Relaxed crystal structures

CaTiSe2 (P2/c), relaxed in r2SCAN:
{"group": "P2/c", "cell": {"a": 6.151, "b": 48.653, "c": 6.098, "beta": 90.48}, "sites": [["Ca", "4g", 0.2449, 0.2305, 0.0237], ["Ca", "4g", 0.2494, 0.3494, 0.0028], ["Ca", "4g", 0.2502, 0.4094, 0.5009], ["Ca", "4g", 0.25, 0.4699, 0.0004], ["Ca", "4g", 0.2522, 0.288, 0.5113], ["Ti", "2e", 0, 0.0532, 0.25], ["Ti", "2e", 0, 0.1373, 0.25], ["Ti", "2e", 0, 0.8308, 0.25], ["Ti", "2e", 0, 0.8962, 0.25], ["Ti", "2e", 0, 0.9835, 0.25], ["Ti", "2f", 0.5, 0.0608, 0.25], ["Ti", "2f", 0.5, 0.1317, 0.25], ["Ti", "2f", 0.5, 0.8199, 0.25], ["Ti", "2f", 0.5, 0.9051, 0.25], ["Ti", "2f", 0.5, 0.9751, 0.25], ["Se", "4g", 0.2317, 0.0594, 0.5923], ["Se", "4g", 0.2335, 0.0962, 0.089], ["Se", "4g", 0.2478, 0.2895, 0.0105], ["Se", "4g", 0.2498, 0.4096, 0.001], ["Se", "4g", 0.25, 0.4698, 0.5004], ["Se", "4g", 0.2507, 0.3489, 0.5032], ["Se", "4g", 0.2548, 0.1739, 0.0909], ["Se", "4g", 0.2557, 0.2258, 0.5385], ["Se", "4g", 0.2679, 0.0185, 0.0902], ["Se", "4g", 0.272, 0.1368, 0.5888]]}

CaTiSe2 (R-3m), relaxed in r2SCAN:
{"group": "R-3m", "cell": {"a": 3.994, "c": 58.59}, "sites": [["Ti", "3a", 0, 0, 0], ["Ti", "6c", 0, 0, 0.0506], ["Se", "6c", 0, 0, 0.692], ["Se", "6c", 0, 0, 0.4092], ["Se", "6c", 0, 0, 0.1364], ["Ca", "6c", 0, 0, 0.773], ["Ca", "3b", 0, 0, 0.5]]}

CaTiSe2 (Pmmn), relaxed in r2SCAN:
{"group": "Pmmn", "origin": 2, "cell": {"a": 4.072, "b": 5.984, "c": 74.002}, "sites": [["Ti", "4e", 0.25, 0.0008, 0.0222], ["Ti", "4e", 0.25, -0.0017, 0.9372], ["Ti", "4e", 0.25, -0.0002, 0.1066], ["Ti", "4e", 0.25, 0.001, 0.8497], ["Ti", "4e", 0.25, -0.0058, 0.191], ["Se", "2a", 0.25, 0.25, 0.9919], ["Se", "2b", 0.25, 0.75, 0.9661], ["Se", "2b", 0.25, 0.75, 0.0511], ["Se", "2a", 0.25, 0.25, 0.0769], ["Se", "2a", 0.25, 0.25, 0.9071], ["Se", "2b", 0.25, 0.75, 0.8799], ["Se", "2b", 0.25, 0.75, 0.1362], ["Se", "2a", 0.25, 0.25, 0.1622], ["Se", "2a", 0.25, 0.25, 0.8208], ["Se", "2b", 0.25, 0.75, 0.796], ["Se", "2b", 0.25, 0.75, 0.2244], ["Ca", "2a", 0.25, 0.25, 0.2312], ["Ca", "2a", 0.25, 0.25, 0.7455], ["Se", "2b", 0.25, 0.75, 0.7417], ["Ca", "2a", 0.25, 0.25, 0.2861], ["Se", "2b", 0.25, 0.75, 0.2841], ["Ca", "2a", 0.25, 0.25, 0.6868], ["Se", "2b", 0.25, 0.75, 0.6857], ["Ca", "2a", 0.25, 0.25, 0.3427], ["Se", "2b", 0.25, 0.75, 0.3422], ["Ca", "2a", 0.25, 0.25, 0.6291], ["Se", "2b", 0.25, 0.75, 0.6288], ["Ca", "2a", 0.25, 0.25, 0.3998], ["Se", "2b", 0.25, 0.75, 0.3997], ["Ca", "2a", 0.25, 0.25, 0.5717], ["Se", "2b", 0.25, 0.75, 0.5716], ["Ca", "2a", 0.25, 0.25, 0.4571], ["Se", "2b", 0.25, 0.75, 0.457], ["Ca", "2a", 0.25, 0.25, 0.5143], ["Se", "2b", 0.25, 0.75, 0.5143]]}

CaTiSe2 (C2/m), relaxed in r2SCAN:
{"group": "C2/m", "cell": {"a": 14.015, "b": 3.954, "c": 61.362, "beta": 88.7}, "sites": [["Ti", "2a", 0, 0, 0], ["Ti", "4i", 0.3948, 0, 0.0458], ["Ti", "4i", 0.7892, 0, 0.0901], ["Ti", "4i", 0.1859, 0, 0.1372], ["Ti", "4i", 0.5798, 0, 0.1827], ["Ti", "4i", 0.1977, 0, 0.0224], ["Ti", "4i", 0.5922, 0, 0.0684], ["Ti", "4i", 0.9857, 0, 0.1144], ["Ti", "4i", 0.385, 0, 0.157], ["Ti", "4i", 0.7794, 0, 0.2069], ["Se", "4i", 0.8299, 0, 0.0199], ["Se", "4i", 0.2231, 0, 0.0648], ["Se", "4i", 0.6198, 0, 0.111], ["Se", "4i", 0.0157, 0, 0.1566], ["Se", "4i", 0.4004, 0, 0.1987], ["Se", "4i", 0.5654, 0, 0.0258], ["Se", "4i", 0.9613, 0, 0.0715], ["Se", "4i", 0.3533, 0, 0.1158], ["Se", "4i", 0.7509, 0, 0.1633], ["Se", "4i", 0.1412, 0, 0.215], ["Ca", "4i", 0.5023, 0, 0.2365], ["Ca", "4i", 0.2231, 0, 0.2629], ["Ca", "4i", 0.9433, 0, 0.2936], ["Ca", "4i", 0.6675, 0, 0.3231], ["Ca", "4i", 0.389, 0, 0.3524], ["Ca", "4i", 0.1112, 0, 0.382], ["Ca", "4i", 0.8335, 0, 0.4115], ["Ca", "4i", 0.5556, 0, 0.441], ["Ca", "4i", 0.2778, 0, 0.4705], ["Ca", "2c", 0, 0, 0.5], ["Se", "4i", 0.8593, 0, 0.2496], ["Se", "4i", 0.5853, 0, 0.2789], ["Se", "4i", 0.3053, 0, 0.3081], ["Se", "4i", 0.028, 0, 0.3376], ["Se", "4i", 0.7503, 0, 0.3672], ["Se", "4i", 0.4723, 0, 0.3967], ["Se", "4i", 0.1945, 0, 0.4262], ["Se", "4i", 0.9167, 0, 0.4557], ["Se", "4i", 0.6389, 0, 0.4852]]}

CaTiSe2 (P21/m), relaxed in r2SCAN:
{"group": "P2_1/m", "cell": {"a": 5.966, "b": 4.076, "c": 74.178, "beta": 89.91}, "sites": [["Ti", "2e", 0.0079, 0.25, 0.0237], ["Ti", "2e", 0.508, 0.25, 0.019], ["Ti", "2e", 0.0095, 0.25, 0.9383], ["Ti", "2e", 0.5096, 0.25, 0.9336], ["Ti", "2e", 0.0063, 0.25, 0.109], ["Ti", "2e", 0.5061, 0.25, 0.1044], ["Ti", "2e", 0.0106, 0.25, 0.8527], ["Ti", "2e", 0.5114, 0.25, 0.8484], ["Ti", "2e", -0.0054, 0.25, 0.1933], ["Ti", "2e", 0.5026, 0.25, 0.1903], ["Se", "2e", 0.2329, 0.25, 0.9918], ["Se", "2e", 0.7335, 0.25, 0.9655], ["Se", "2e", 0.7318, 0.25, 0.0508], ["Se", "2e", 0.2316, 0.25, 0.0772], ["Se", "2e", 0.235, 0.25, 0.9065], ["Se", "2e", 0.7364, 0.25, 0.8801], ["Se", "2e", 0.7319, 0.25, 0.1362], ["Se", "2e", 0.2346, 0.25, 0.1625], ["Se", "2e", 0.2404, 0.25, 0.8212], ["Se", "2e", 0.7417, 0.25, 0.7957], ["Se", "2e", 0.7531, 0.25, 0.2251], ["Ca", "2e", 0.2556, 0.25, 0.2316], ["Ca", "2e", 0.2445, 0.25, 0.7449], ["Se", "2e", 0.7447, 0.25, 0.7413], ["Ca", "2e", 0.2547, 0.25, 0.2866], ["Se", "2e", 0.7547, 0.25, 0.2846], ["Ca", "2e", 0.2459, 0.25, 0.6864], ["Se", "2e", 0.7459, 0.25, 0.6853], ["Ca", "2e", 0.2534, 0.25, 0.3431], ["Se", "2e", 0.7535, 0.25, 0.3425], ["Ca", "2e", 0.2472, 0.25, 0.6288], ["Se", "2e", 0.7472, 0.25, 0.6285], ["Ca", "2e", 0.2522, 0.25, 0.4], ["Se", "2e", 0.7522, 0.25, 0.3999], ["Ca", "2e", 0.2484, 0.25, 0.5715], ["Se", "2e", 0.7484, 0.25, 0.5714], ["Ca", "2e", 0.2509, 0.25, 0.4571], ["Se", "2e", 0.7509, 0.25, 0.4571], ["Ca", "2e", 0.2497, 0.25, 0.5143], ["Se", "2e", 0.7497, 0.25, 0.5143]]}

CaTiSe2 (P-1), relaxed in r2SCAN:
{"group": "P-1", "cell": {"a": 7.178, "b": 7.183, "c": 23.313, "alpha": 95.19, "beta": 95.24, "gamma": 108.5}, "sites": [["Ca", "2i", 0.1469, 0.398, 0.2719], ["Ca", "2i", 0.1901, 0.9395, 0.3602], ["Ca", "2i", 0.2305, 0.4808, 0.4542], ["Ca", "2i", 0.2704, 0.0204, 0.5459], ["Ca", "2i", 0.3085, 0.5575, 0.6347], ["Ca", "2i", 0.3456, 0.0946, 0.7285], ["Ti", "2i", 0.0828, 0.3366, 0.1079], ["Ti", "2i", 0.1884, 0.4871, 0.99], ["Ti", "2i", 0.2482, 0.732, 0.0866], ["Ti", "2i", 0.3744, 0.6386, 0.8044], ["Ti", "2i", 0.3519, 0.8365, 0.9251], ["Ti", "2i", 0.4711, 0.4571, 0.0837], ["Se", "2i", 0.0173, 0.2676, 0.5452], ["Se", "2i", 0.0572, 0.8118, 0.6377], ["Se", "2i", 0.0814, 0.8126, 0.9927], ["Se", "2i", 0.1156, 0.3633, 0.7271], ["Se", "2i", 0.1479, 0.4472, 0.8795], ["Se", "2i", 0.1641, 0.8744, 0.8234], ["Se", "2i", 0.3218, 0.1194, 0.1213], ["Se", "2i", 0.3774, 0.6002, 0.1802], ["Se", "2i", 0.4185, 0.1686, 0.2734], ["Se", "2i", 0.4373, 0.6924, 0.3616], ["Se", "2i", 0.4457, 0.2423, 0.9767], ["Se", "2i", 0.4783, 0.2289, 0.4548]]}
